Relaxed structures from a DFT study of the 180° domain wall on (100) in tetragonal BaTiO3

They can include metastable forms and reference structures, such as a clean host or a free molecule. Learned potentials proposed many of the starting structures, and made any amorphous part.

The unit cell (1 Ba, 3 O and 1 Ti atoms), relaxed in r2SCAN+rVV10:
5
Lattice="3.868 0 0 0 3.868 0 0 0 4.2341" pbc="T T T"
Ba 0 0 0.014
O 1.934 0 1.995
O 0 1.934 1.995
Ti 1.934 1.934 2.214
O 1.934 1.934 4.028

The unit cell (1 Ba, 3 O and 1 Ti atoms), relaxed in r2SCAN:
5
Lattice="3.8726 0 0 0 3.8726 0 0 0 4.3141" pbc="T T T"
Ba 0 0 0.039
O 1.936 0 2.026
O 0 1.936 2.026
Ti 1.936 1.936 2.274
O 1.936 1.936 4.075

The unit cell (1 Ba, 3 O and 1 Ti atoms), relaxed in PBEsol:
5
Lattice="3.8565 0 0 0 3.8565 0 0 0 4.2191" pbc="T T T"
Ba 0 0 0.021
O 1.928 0 1.983
O 0 1.928 1.983
Ti 1.928 1.928 2.205
O 1.928 1.928 4.019
